Relaxed structures from a DFT study of CH2C(OH)CHCO adsorbed on Rh(111)

They can include metastable forms and reference structures, such as a clean host or a free molecule. Learned potentials proposed many of the starting structures, and made any amorphous part.

A slab (C4H4O2Rh64), relaxed in rev-vdW-DF2 with the first 32 atoms held:
74
Lattice="10.7803 0 0 -5.3901 9.336 0 0 0 22.5" pbc="T T F"
Rh 0 1.556 6
Rh 2.695 1.556 6
Rh 5.39 1.556 6
Rh 8.085 1.556 6
Rh -1.347 3.89 6
Rh 1.347 3.89 6
Rh 4.043 3.89 6
Rh 6.738 3.89 6
Rh -2.695 6.224 6
Rh 0 6.224 6
Rh 2.695 6.224 6
Rh 5.39 6.224 6
Rh -4.043 8.558 6
Rh -1.348 8.558 6
Rh 1.348 8.558 6
Rh 4.043 8.558 6
Rh 1.347 0.778 8.2
Rh 4.043 0.778 8.2
Rh 6.738 0.778 8.2
Rh 9.433 0.778 8.2
Rh 0 3.112 8.2
Rh 2.695 3.112 8.2
Rh 5.39 3.112 8.2
Rh 8.085 3.112 8.2
Rh -1.347 5.446 8.2
Rh 1.347 5.446 8.2
Rh 4.043 5.446 8.2
Rh 6.738 5.446 8.2
Rh -2.695 7.78 8.2
Rh 0 7.78 8.2
Rh 2.695 7.78 8.2
Rh 5.39 7.78 8.2
Rh 10.768 0.004 10.35
Rh 1.345 2.341 10.36
Rh 4.035 2.336 10.363
Rh 6.726 2.33 10.362
Rh 9.421 2.342 10.361
Rh -2.698 4.689 10.379
Rh -0.006 4.689 10.38
Rh 2.687 4.695 10.387
Rh 5.384 4.673 10.36
Rh -4.042 7.01 10.369
Rh -1.345 7.017 10.381
Rh 1.336 7.015 10.363
Rh 4.026 7.001 10.37
Rh -2.686 9.33 10.38
Rh -0.009 9.325 10.379
Rh 2.683 9.333 10.366
Rh -0.018 1.565 12.525
Rh 2.664 1.583 12.523
Rh 5.39 1.573 12.525
Rh 8.067 1.553 12.53
Rh -1.358 3.873 12.525
Rh 1.338 3.874 12.52
Rh 4.046 3.883 12.526
Rh 6.728 3.885 12.525
Rh 5.395 6.228 12.52
Rh -4.09 8.585 12.512
Rh 4.047 8.579 12.516
Rh -2.733 6.214 12.552
Rh -0.023 6.197 12.595
Rh 2.745 6.215 12.593
Rh 1.338 8.572 12.637
Rh -1.398 8.611 12.7
C 1.153 7.262 14.182
O 2.242 6.691 14.573
C -0.129 6.816 14.669
C -1.32 7.66 14.688
C -1.362 9.073 14.799
O -2.452 6.879 14.935
H -3.244 7.459 14.99
H 4.951 0.255 15.069
H 3.108 0.208 15.159
H -0.14 5.953 15.347

A slab (C4H4O2Rh64), relaxed in rev-vdW-DF2 with the first 32 atoms held:
74
Lattice="10.7803 0 0 -5.3901 9.336 0 0 0 22.5" pbc="T T F"
Rh 0 1.556 6
Rh 2.695 1.556 6
Rh 5.39 1.556 6
Rh 8.085 1.556 6
Rh -1.347 3.89 6
Rh 1.347 3.89 6
Rh 4.043 3.89 6
Rh 6.738 3.89 6
Rh -2.695 6.224 6
Rh 0 6.224 6
Rh 2.695 6.224 6
Rh 5.39 6.224 6
Rh -4.043 8.558 6
Rh -1.348 8.558 6
Rh 1.348 8.558 6
Rh 4.043 8.558 6
Rh 1.347 0.778 8.2
Rh 4.043 0.778 8.2
Rh 6.738 0.778 8.2
Rh 9.433 0.778 8.2
Rh 0 3.112 8.2
Rh 2.695 3.112 8.2
Rh 5.39 3.112 8.2
Rh 8.085 3.112 8.2
Rh -1.347 5.446 8.2
Rh 1.347 5.446 8.2
Rh 4.043 5.446 8.2
Rh 6.738 5.446 8.2
Rh -2.695 7.78 8.2
Rh 0 7.78 8.2
Rh 2.695 7.78 8.2
Rh 5.39 7.78 8.2
Rh -1.35 2.348 10.363
Rh 1.343 2.34 10.364
Rh 4.038 2.33 10.358
Rh 6.733 2.34 10.364
Rh -2.695 4.677 10.361
Rh -0.005 4.688 10.377
Rh 2.687 4.672 10.352
Rh 5.391 4.677 10.361
Rh -4.035 7.002 10.368
Rh -1.351 6.997 10.383
Rh 1.328 6.999 10.383
Rh 4.037 7.006 10.359
Rh -5.375 9.331 10.389
Rh -2.699 9.326 10.379
Rh -0.011 9.33 10.383
Rh 2.68 9.334 10.377
Rh -0.018 1.579 12.527
Rh 2.688 1.594 12.522
Rh 5.388 1.589 12.526
Rh 8.082 1.577 12.527
Rh -1.365 3.898 12.522
Rh 1.356 3.884 12.521
Rh 4.042 3.892 12.522
Rh 6.737 3.913 12.528
Rh 2.722 6.214 12.512
Rh 5.363 6.216 12.524
Rh 4.023 8.57 12.522
Rh -2.696 6.237 12.638
Rh -4.107 8.586 12.589
Rh -1.333 8.592 12.591
Rh 1.371 8.583 12.551
Rh 0.028 6.198 12.712
C -2.572 7.54 14.195
O -3.657 8.107 14.594
C -0.086 7.175 14.698
C -1.285 8.008 14.665
C -0.026 5.763 14.816
O 1.037 7.97 14.947
H 1.831 7.398 15.025
H -0.943 5.233 15.085
H 0.898 5.306 15.182
H -1.283 8.874 15.339

A slab (C4H4O2Rh64), relaxed in rev-vdW-DF2 with the first 32 atoms held:
74
Lattice="10.7803 0 0 -5.3901 9.336 0 0 0 22.5" pbc="T T F"
Rh 0 1.556 6
Rh 2.695 1.556 6
Rh 5.39 1.556 6
Rh 8.085 1.556 6
Rh -1.347 3.89 6
Rh 1.347 3.89 6
Rh 4.043 3.89 6
Rh 6.738 3.89 6
Rh -2.695 6.224 6
Rh 0 6.224 6
Rh 2.695 6.224 6
Rh 5.39 6.224 6
Rh -4.043 8.558 6
Rh -1.348 8.558 6
Rh 1.348 8.558 6
Rh 4.043 8.558 6
Rh 1.347 0.778 8.2
Rh 4.043 0.778 8.2
Rh 6.738 0.778 8.2
Rh 9.433 0.778 8.2
Rh 0 3.112 8.2
Rh 2.695 3.112 8.2
Rh 5.39 3.112 8.2
Rh 8.085 3.112 8.2
Rh -1.347 5.446 8.2
Rh 1.347 5.446 8.2
Rh 4.043 5.446 8.2
Rh 6.738 5.446 8.2
Rh -2.695 7.78 8.2
Rh 0 7.78 8.2
Rh 2.695 7.78 8.2
Rh 5.39 7.78 8.2
Rh -0.005 0.019 10.38
Rh 2.685 0.01 10.363
Rh 5.385 0.003 10.361
Rh 8.086 0.014 10.37
Rh -1.337 2.344 10.39
Rh 1.339 2.347 10.373
Rh 4.03 2.34 10.361
Rh 6.74 2.341 10.362
Rh -2.682 4.66 10.387
Rh -0.007 4.658 10.385
Rh 2.685 4.67 10.364
Rh 5.382 4.673 10.363
Rh -1.35 6.997 10.363
Rh 1.339 6.997 10.363
Rh 4.037 7.006 10.361
Rh 6.735 7.005 10.366
Rh 2.718 1.537 12.532
Rh 5.378 1.559 12.52
Rh 8.041 1.551 12.526
Rh 4.043 3.904 12.525
Rh 6.699 3.905 12.52
Rh -2.715 6.247 12.525
Rh -0.002 6.245 12.525
Rh 2.686 6.237 12.528
Rh 5.376 6.236 12.529
Rh -4.049 8.555 12.527
Rh -1.352 8.562 12.526
Rh 1.338 8.561 12.528
Rh 4.035 8.557 12.53
Rh 0.01 1.548 12.614
Rh 1.367 3.901 12.644
Rh -1.392 3.917 12.676
C 1.359 3.166 14.501
C 0.207 2.21 14.626
C -1.113 2.805 14.788
C -1.416 4.19 14.808
H 8.918 1.03 14.947
O 8.644 1.961 15.126
H -0.611 4.88 15.073
H -2.406 4.46 15.185
H 0.412 1.363 15.3
O 2.186 3.402 15.354

A slab (C4H4O2Rh64), relaxed in rev-vdW-DF2 with the first 32 atoms held:
74
Lattice="10.7803 0 0 -5.3901 9.336 0 0 0 22.5" pbc="T T F"
Rh 0 1.556 6
Rh 2.695 1.556 6
Rh 5.39 1.556 6
Rh 8.085 1.556 6
Rh -1.347 3.89 6
Rh 1.347 3.89 6
Rh 4.043 3.89 6
Rh 6.738 3.89 6
Rh -2.695 6.224 6
Rh 0 6.224 6
Rh 2.695 6.224 6
Rh 5.39 6.224 6
Rh -4.043 8.558 6
Rh -1.348 8.558 6
Rh 1.348 8.558 6
Rh 4.043 8.558 6
Rh 1.347 0.778 8.2
Rh 4.043 0.778 8.2
Rh 6.738 0.778 8.2
Rh 9.433 0.778 8.2
Rh 0 3.112 8.2
Rh 2.695 3.112 8.2
Rh 5.39 3.112 8.2
Rh 8.085 3.112 8.2
Rh -1.347 5.446 8.2
Rh 1.347 5.446 8.2
Rh 4.043 5.446 8.2
Rh 6.738 5.446 8.2
Rh -2.695 7.78 8.2
Rh 0 7.78 8.2
Rh 2.695 7.78 8.2
Rh 5.39 7.78 8.2
Rh 2.687 0.004 10.359
Rh 1.339 2.341 10.362
Rh 4.04 2.342 10.362
Rh 6.731 2.335 10.362
Rh 9.422 2.328 10.364
Rh -0.001 4.679 10.361
Rh 2.689 4.693 10.388
Rh 5.381 4.694 10.387
Rh 8.078 4.671 10.36
Rh -1.35 7.011 10.356
Rh 1.351 7.019 10.384
Rh 4.028 7.013 10.366
Rh 6.72 7.001 10.37
Rh 0.012 9.329 10.386
Rh 2.687 9.325 10.378
Rh 5.38 9.334 10.366
Rh -0.015 1.555 12.531
Rh 2.678 1.567 12.527
Rh 5.36 1.58 12.521
Rh 8.086 1.571 12.523
Rh -1.354 3.889 12.529
Rh 1.331 3.882 12.529
Rh 4.031 3.876 12.523
Rh 6.741 3.881 12.525
Rh -2.683 6.225 12.518
Rh -0.042 6.214 12.505
Rh -4.035 8.577 12.516
Rh -1.383 8.571 12.522
Rh 2.653 6.207 12.632
Rh 5.443 6.21 12.585
Rh 4.04 8.569 12.626
Rh 1.293 8.605 12.715
C 3.88 7.274 14.178
O 4.965 6.692 14.562
C 2.602 6.863 14.713
C 1.448 7.746 14.838
C 1.466 9.164 14.788
H 7.809 0.334 14.963
H 0.299 6.218 15.131
H 5.971 0.334 15.18
O 0.305 7.181 15.332
H 2.625 6.009 15.404

A slab (C4H4O2Rh64), relaxed in rev-vdW-DF2 with the first 32 atoms held:
74
Lattice="10.7803 0 0 -5.3901 9.336 0 0 0 22.5" pbc="T T F"
Rh 0 1.556 6
Rh 2.695 1.556 6
Rh 5.39 1.556 6
Rh 8.085 1.556 6
Rh -1.347 3.89 6
Rh 1.347 3.89 6
Rh 4.043 3.89 6
Rh 6.738 3.89 6
Rh -2.695 6.224 6
Rh 0 6.224 6
Rh 2.695 6.224 6
Rh 5.39 6.224 6
Rh -4.043 8.558 6
Rh -1.348 8.558 6
Rh 1.348 8.558 6
Rh 4.043 8.558 6
Rh 1.347 0.778 8.2
Rh 4.043 0.778 8.2
Rh 6.738 0.778 8.2
Rh 9.433 0.778 8.2
Rh 0 3.112 8.2
Rh 2.695 3.112 8.2
Rh 5.39 3.112 8.2
Rh 8.085 3.112 8.2
Rh -1.347 5.446 8.2
Rh 1.347 5.446 8.2
Rh 4.043 5.446 8.2
Rh 6.738 5.446 8.2
Rh -2.695 7.78 8.2
Rh 0 7.78 8.2
Rh 2.695 7.78 8.2
Rh 5.39 7.78 8.2
Rh 2.684 0 10.349
Rh -0.004 0.026 10.394
Rh 5.384 0.002 10.361
Rh 8.09 0.007 10.362
Rh -1.332 2.334 10.395
Rh 1.341 2.342 10.354
Rh 4.03 2.335 10.37
Rh 6.742 2.335 10.369
Rh 5.363 4.649 10.415
Rh -0.022 4.66 10.356
Rh 2.69 4.667 10.359
Rh 8.089 4.657 10.38
Rh -1.354 6.994 10.361
Rh 1.345 6.996 10.362
Rh 4.043 7.003 10.365
Rh 6.731 6.997 10.366
Rh 2.72 1.524 12.541
Rh 5.406 1.542 12.522
Rh 8.066 1.541 12.531
Rh 1.363 3.937 12.535
Rh 6.741 3.89 12.537
Rh -2.695 6.229 12.529
Rh -0.001 6.239 12.519
Rh 5.39 6.231 12.535
Rh 2.694 6.259 12.53
Rh -4.044 8.525 12.525
Rh -1.354 8.558 12.523
Rh 1.343 8.556 12.526
Rh 4.038 8.559 12.531
Rh -1.348 3.896 12.626
Rh 4.068 3.907 12.64
Rh 0.012 1.541 12.727
C 2.017 2.938 14.114
C 1.031 1.975 14.648
O 3.145 3.25 14.62
C -0.973 3.606 14.682
C -0.369 2.278 14.812
H -0.306 4.426 14.979
H -1.948 3.653 15.183
H 1.434 1.152 15.252
H 9.965 0.481 15.37
O 9.625 1.39 15.499
